Relaxed structures: P42/mnm ZnF2(100) on P42/mnm CoF2(100)

1 cell of ZnF2(100) on 1 of CoF2(100), with [001] along [001]; the film is strained by +1.5% and −1.1% in the plane and −0.3% along its normal. The learned potential PET-MAD placed the film on the substrate, for up to three pairs of terminations. DFT then relaxed up to 6 Å on each side of the interface, with the rest of the substrate held and the rest of the film rigid, and the same atoms of each slab alone.

The interface (8 Co, 32 F and 8 Zn atoms), relaxed in r2SCAN+rVV10:
48
Lattice="3.1789 0 0 0 4.6316 0 0 0 50.4" pbc="T T F"
F 3.176 1.695 6.71
Co 1.587 2.273 7.666
F 0 3.332 8.543
F 1.589 0.962 9.162
Co 3.178 0.003 10.043
F 1.588 3.704 10.942
F 0 1.393 11.478
Co 1.589 2.316 12.384
F 0 3.226 13.294
F 1.589 0.91 13.789
Co 0 0 14.7
F 1.589 3.721 15.61
F 0 1.405 16.105
Co 1.589 2.316 17.015
F 0 3.226 17.926
F 1.589 0.91 18.421
Co 0 0 19.331
F 1.589 3.722 20.249
F 3.177 1.406 20.75
Co 1.588 2.314 21.667
F 3.176 3.222 22.585
F 1.589 0.908 23.085
Co 3.178 4.631 24.002
F 1.587 3.724 24.921
F 3.176 1.407 25.42
Zn 1.587 2.316 26.337
F 3.176 3.22 27.259
F 1.588 0.904 27.751
Zn 3.178 0.001 28.672
F 1.587 3.733 29.6
F 3.177 1.419 30.079
Zn 1.588 2.315 31.006
F 3.177 3.198 31.948
F 1.588 0.881 32.397
Zn 3.178 0 33.34
F 1.589 3.75 34.285
F 3.178 1.436 34.731
Zn 1.588 2.315 35.676
F 3.177 3.198 36.618
F 1.588 0.881 37.067
Zn 3.178 0 38.01
F 1.588 3.724 38.929
F 3.177 1.406 39.43
Zn 1.588 2.32 40.347
F 3.177 3.268 41.239
F 1.588 1.006 41.833
Zn 0.001 4.587 42.726
F 1.591 4.025 43.689

The strained slab of P42/mnm ZnF2(100) alone (16 F and 8 Zn atoms), relaxed in r2SCAN+rVV10:
24
Lattice="3.1789 0 0 0 4.6316 0 0 0 32" pbc="T T F"
F 3.176 1.702 6.833
Zn 1.587 2.266 7.794
F 3.177 3.343 8.662
F 1.588 0.962 9.282
Zn 3.177 0.003 10.164
F 1.587 3.713 11.07
F 3.177 1.403 11.583
Zn 1.588 2.315 12.495
F 3.177 3.198 13.438
F 1.588 0.881 13.887
Zn 3.178 0 14.83
F 1.589 3.75 15.774
F 3.178 1.436 16.221
Zn 1.588 2.315 17.165
F 3.177 3.198 18.108
F 1.588 0.881 18.557
Zn 3.178 0 19.5
F 1.588 3.724 20.419
F 3.177 1.406 20.919
Zn 1.588 2.32 21.837
F 3.177 3.268 22.729
F 1.588 1.006 23.323
Zn 0.001 4.587 24.215
F 1.591 4.025 25.179
